Relaxed structures: Cmcm BaPd(010) on Fm-3m HfN(100)

1 cell of BaPd(010) on 2 of HfN(100), with [001] along [001]; the film is strained by +2.7% and −2.1% in the plane and −0.1% along its normal. The learned potential PET-MAD placed the film on the substrate, for up to three pairs of terminations. DFT then relaxed up to 6 Å on each side of the interface, with the rest of the substrate held and the rest of the film rigid, and the same atoms of each slab alone.

The interface (4 Ba, 12 Hf, 12 N and 4 Pd atoms), relaxed in r2SCAN+rVV10:
32
Lattice="3.192 3.192 0 -3.192 3.192 0 0 0 38.4" pbc="T T F"
N -3.185 3.192 7.478
N 0.007 3.192 7.478
Hf -1.591 1.596 7.679
Hf -1.591 4.788 7.679
N -1.592 1.595 9.817
Hf -3.19 3.191 9.838
Hf 0.002 3.191 9.838
N -1.592 4.787 9.817
N 0 0 12.09
Hf -1.596 1.596 12.09
Hf 1.596 1.596 12.09
N 0 3.192 12.09
N 1.593 1.596 14.261
N 1.604 4.778 14.266
Hf 0.002 3.187 14.389
Hf 0.002 6.379 14.395
Hf -1.584 4.771 16.55
Hf 1.584 4.793 16.554
N 0.01 3.175 16.739
N 3.182 3.197 16.718
Hf 3.168 3.21 18.799
N -1.572 4.758 18.781
N 1.574 4.801 18.865
Hf 0.024 3.158 18.953
Pd 0.784 2.366 21.808
Ba 0.97 5.371 21.869
Pd 2.535 3.757 24.09
Ba -0.612 3.728 24.902
Ba 2.584 3.719 27.483
Pd -0.606 3.725 28.308
Pd 0.993 5.314 29.818
Ba 0.99 2.125 30.81

The strained slab of Cmcm BaPd(010) alone (4 Ba and 4 Pd atoms), relaxed in r2SCAN+rVV10:
8
Lattice="3.192 3.192 0 -3.192 3.192 0 0 0 22.4" pbc="T T F"
Ba 0.961 5.322 6.608
Pd 0.955 2.132 7.598
Pd 2.545 3.726 9.11
Ba -0.647 3.728 9.934
Ba 2.543 3.728 12.466
Pd -0.648 3.734 13.29
Pd 0.951 5.323 14.801
Ba 0.949 2.134 15.792
